Relaxed structures from a DFT study of AlMe3 adsorbed on bare GaSb(110)

They can include metastable forms and reference structures, such as a clean host or a free molecule. Learned potentials proposed many of the starting structures, and made any amorphous part.

A slab (AlC3Ga30H9Sb30), relaxed in r2SCAN+rVV10 with the first 24 atoms held:
73
Lattice="12.9496 0 0 0 12.209 0 0 0 30" pbc="T T F"
Sb 2.157 4.775 5.002
Sb 6.475 4.777 5
Sb 10.793 4.775 5.002
Sb 2.159 10.876 5
Sb 6.475 10.875 5.001
Sb 10.791 10.876 5
Ga 0 3.484 5.759
Ga 4.317 3.487 5.758
Ga 8.633 3.487 5.758
Ga 0 9.585 5.756
Ga 4.316 9.586 5.758
Ga 8.633 9.586 5.758
Sb 0 1.48 7.437
Sb 4.318 1.482 7.436
Sb 8.632 1.482 7.436
Ga 2.156 6.043 7.356
Ga 6.475 6.041 7.355
Ga 10.794 6.043 7.356
Sb 0 7.59 7.443
Sb 4.316 7.584 7.438
Sb 8.634 7.584 7.438
Ga 2.16 12.147 7.351
Ga 6.475 12.145 7.352
Ga 10.789 12.147 7.351
Ga 4.308 3.046 9.572
Ga 8.631 3.032 9.596
Ga 12.948 3.018 9.599
Sb 2.144 4.573 9.588
Sb 6.474 4.58 9.581
Sb 10.795 4.57 9.589
Ga 0.007 9.133 9.603
Ga 4.303 9.139 9.585
Ga 8.652 9.156 9.574
Sb 2.156 10.688 9.588
Sb 6.475 10.671 9.573
Sb 10.804 10.694 9.595
Ga 6.427 0.023 11.722
Sb 4.3 1.583 11.742
Sb 4.295 7.522 11.695
Sb 0.026 7.555 11.743
Sb 8.641 7.569 11.695
Sb 0.007 1.484 11.771
Sb 8.625 1.511 11.778
Ga 6.484 6.022 11.828
Ga 10.804 6.031 11.825
Ga 2.199 12.18 11.799
Ga 10.782 12.169 11.824
Ga 2.157 5.948 11.881
Ga 4.174 9.476 13.389
Ga 8.749 9.515 13.409
Ga 12.932 9.561 13.409
Ga 0.03 3.486 13.474
Ga 8.608 3.538 13.467
Ga 4.361 3.204 13.856
Sb 6.442 10.689 13.937
Sb 2.202 4.721 14.239
Sb 6.454 4.837 14.164
Sb 10.806 4.781 14.183
Sb 2.128 10.878 14.163
Sb 10.809 10.892 14.201
H 5.757 1.533 14.678
H 4.084 0.981 15.259
H 8.395 1.354 15.316
C 4.858 1.748 15.267
Al 6.263 0.153 16.112
H 5.028 2.247 16.22
C 7.973 1.095 16.296
H 8.729 0.49 16.803
H 7.865 2.026 16.863
H 4.3 11.115 17.206
C 5.264 11.502 17.546
H 5.823 10.661 17.966
H 5.066 12.2 18.366

A slab (AlC3Ga30H9Sb30), relaxed in r2SCAN+rVV10 with the first 24 atoms held:
73
Lattice="12.9496 0 0 0 12.209 0 0 0 30" pbc="T T F"
Sb 2.157 4.775 5.002
Sb 6.475 4.777 5
Sb 10.793 4.775 5.002
Sb 2.159 10.876 5
Sb 6.475 10.875 5.001
Sb 10.791 10.876 5
Ga 0 3.484 5.759
Ga 4.317 3.487 5.758
Ga 8.633 3.487 5.758
Ga 0 9.585 5.756
Ga 4.316 9.586 5.758
Ga 8.633 9.586 5.758
Sb 0 1.48 7.437
Sb 4.318 1.482 7.436
Sb 8.632 1.482 7.436
Ga 2.156 6.043 7.356
Ga 6.475 6.041 7.355
Ga 10.794 6.043 7.356
Sb 0 7.59 7.443
Sb 4.316 7.584 7.438
Sb 8.634 7.584 7.438
Ga 2.16 12.147 7.351
Ga 6.475 12.145 7.352
Ga 10.789 12.147 7.351
Ga 4.331 3.045 9.58
Ga 8.636 3.023 9.598
Ga 12.938 3.033 9.587
Sb 2.157 4.568 9.581
Sb 6.485 4.583 9.593
Sb 10.786 4.579 9.591
Ga 4.316 9.146 9.581
Ga 8.632 9.131 9.594
Ga 12.944 9.158 9.573
Sb 2.16 10.692 9.583
Sb 6.478 10.682 9.591
Sb 10.781 10.687 9.593
Sb 4.329 1.474 11.714
Sb 8.642 1.457 11.746
Sb 12.94 1.45 11.72
Sb 4.314 7.612 11.736
Sb 12.935 7.632 11.713
Ga 2.139 6.093 11.763
Ga 6.463 6.056 11.822
Ga 10.806 6.054 11.815
Sb 8.633 7.586 11.756
Ga 2.17 12.145 11.823
Ga 6.48 12.124 11.842
Ga 10.79 12.096 11.868
Ga 4.398 3.439 13.419
Ga 12.859 3.422 13.414
Ga 8.621 3.468 13.41
Ga 4.305 9.555 13.513
Ga 8.638 9.577 13.459
Ga 0.022 9.46 13.619
Sb 2.146 4.654 14.033
Sb 6.49 4.79 14.193
Sb 10.766 4.776 14.18
Sb 10.799 10.844 14.228
Sb 2.16 10.928 14.155
Sb 6.478 10.87 14.2
H 1.09 7.904 14.555
H 3.912 7.615 14.846
H 12.565 7.231 15.374
C 0.587 7.704 15.512
C 3.767 7.507 15.935
H 0.529 8.597 16.139
Al 2.067 6.515 16.204
H 4.674 7.038 16.322
H 3.693 8.511 16.37
H 0.797 4.857 17.717
C 1.732 5.418 17.79
H 2.535 4.697 17.967
H 1.661 6.043 18.686

A slab (AlC3Ga30H9Sb30), relaxed in r2SCAN+rVV10 with the first 24 atoms held:
73
Lattice="12.9496 0 0 0 12.209 0 0 0 30" pbc="T T F"
Sb 2.157 4.775 5.002
Sb 6.475 4.777 5
Sb 10.793 4.775 5.002
Sb 2.159 10.876 5
Sb 6.475 10.875 5.001
Sb 10.791 10.876 5
Ga 0 3.484 5.759
Ga 4.317 3.487 5.758
Ga 8.633 3.487 5.758
Ga 0 9.585 5.756
Ga 4.316 9.586 5.758
Ga 8.633 9.586 5.758
Sb 0 1.48 7.437
Sb 4.318 1.482 7.436
Sb 8.632 1.482 7.436
Ga 2.156 6.043 7.356
Ga 6.475 6.041 7.355
Ga 10.794 6.043 7.356
Sb 0 7.59 7.443
Sb 4.316 7.584 7.438
Sb 8.634 7.584 7.438
Ga 2.16 12.147 7.351
Ga 6.475 12.145 7.352
Ga 10.789 12.147 7.351
Ga 0.001 3.032 9.595
Ga 4.325 3.045 9.572
Ga 8.634 3.019 9.598
Sb 2.158 4.579 9.581
Sb 6.487 4.574 9.589
Sb 10.788 4.571 9.59
Ga 4.33 9.139 9.584
Ga 8.625 9.129 9.598
Ga 12.929 9.162 9.578
Sb 2.159 10.673 9.573
Sb 6.478 10.687 9.588
Sb 10.774 10.695 9.596
Ga 2.206 0.025 11.721
Sb 4.335 1.582 11.741
Sb 4.335 7.525 11.697
Sb 8.605 7.557 11.742
Sb 12.94 7.571 11.695
Sb 0.007 1.511 11.775
Sb 8.623 1.487 11.771
Ga 2.147 6.024 11.824
Ga 10.776 6.032 11.826
Ga 6.434 12.18 11.799
Ga 10.798 12.171 11.823
Ga 6.475 5.951 11.883
Ga 4.458 9.48 13.391
Ga 12.829 9.518 13.409
Ga 8.647 9.563 13.408
Ga 0.019 3.533 13.47
Ga 8.6 3.488 13.474
Ga 4.268 3.202 13.856
Sb 2.187 10.69 13.937
Sb 6.427 4.722 14.239
Sb 2.173 4.837 14.159
Sb 10.774 4.784 14.183
Sb 6.503 10.883 14.166
Sb 10.77 10.896 14.199
H 2.867 1.535 14.67
H 4.532 0.979 15.267
H 0.209 1.351 15.271
C 3.762 1.749 15.266
Al 2.336 0.165 16.107
H 3.587 2.251 16.217
C 0.627 1.114 16.258
H 12.817 0.52 16.775
H 0.733 2.057 16.805
H 4.279 11.137 17.251
C 3.307 11.525 17.567
H 2.74 10.685 17.979
H 3.486 0.018 18.387

A slab (AlC3Ga30H9Sb30), relaxed in r2SCAN+rVV10 with the first 24 atoms held:
73
Lattice="12.9496 0 0 0 12.209 0 0 0 30" pbc="T T F"
Sb 2.157 4.775 5.002
Sb 6.475 4.777 5
Sb 10.793 4.775 5.002
Sb 2.159 10.876 5
Sb 6.475 10.875 5.001
Sb 10.791 10.876 5
Ga 0 3.484 5.759
Ga 4.317 3.487 5.758
Ga 8.633 3.487 5.758
Ga 0 9.585 5.756
Ga 4.316 9.586 5.758
Ga 8.633 9.586 5.758
Sb 0 1.48 7.437
Sb 4.318 1.482 7.436
Sb 8.632 1.482 7.436
Ga 2.156 6.043 7.356
Ga 6.475 6.041 7.355
Ga 10.794 6.043 7.356
Sb 0 7.59 7.443
Sb 4.316 7.584 7.438
Sb 8.634 7.584 7.438
Ga 2.16 12.147 7.351
Ga 6.475 12.145 7.352
Ga 10.789 12.147 7.351
Ga 0.005 3.047 9.57
Ga 4.317 3.026 9.594
Ga 8.633 3.04 9.582
Sb 2.166 4.579 9.594
Sb 6.471 4.576 9.592
Sb 10.791 4.584 9.585
Ga 0.011 9.144 9.592
Ga 4.313 9.128 9.597
Ga 8.618 9.15 9.579
Sb 2.164 10.686 9.589
Sb 6.464 10.688 9.592
Sb 10.79 10.675 9.58
Sb 0.013 1.526 11.712
Sb 8.635 1.508 11.739
Sb 0.009 7.554 11.72
Sb 4.305 7.561 11.745
Sb 8.62 7.578 11.712
Sb 4.316 1.482 11.757
Ga 6.468 6.021 11.841
Ga 10.779 6.04 11.823
Ga 2.143 12.159 11.815
Ga 6.486 12.16 11.822
Ga 10.809 12.197 11.763
Ga 2.158 5.989 11.869
Ga 0.09 9.526 13.413
Ga 8.55 9.542 13.418
Ga 4.327 9.57 13.409
Ga 4.309 3.474 13.46
Ga 8.641 3.457 13.509
Ga 12.923 3.351 13.622
Sb 10.802 10.757 14.031
Sb 2.147 4.737 14.229
Sb 6.468 4.768 14.2
Sb 10.787 4.825 14.155
Sb 2.183 10.88 14.179
Sb 6.457 10.892 14.192
H 11.838 1.805 14.556
H 9.017 1.5 14.867
H 0.375 1.123 15.348
C 12.358 1.601 15.502
C 9.179 1.388 15.952
H 12.425 2.487 16.136
Al 10.885 0.404 16.204
H 8.281 0.909 16.349
H 9.249 2.389 16.392
H 12.168 10.95 17.702
C 11.234 11.512 17.784
H 10.433 10.791 17.967
H 11.313 12.135 18.682
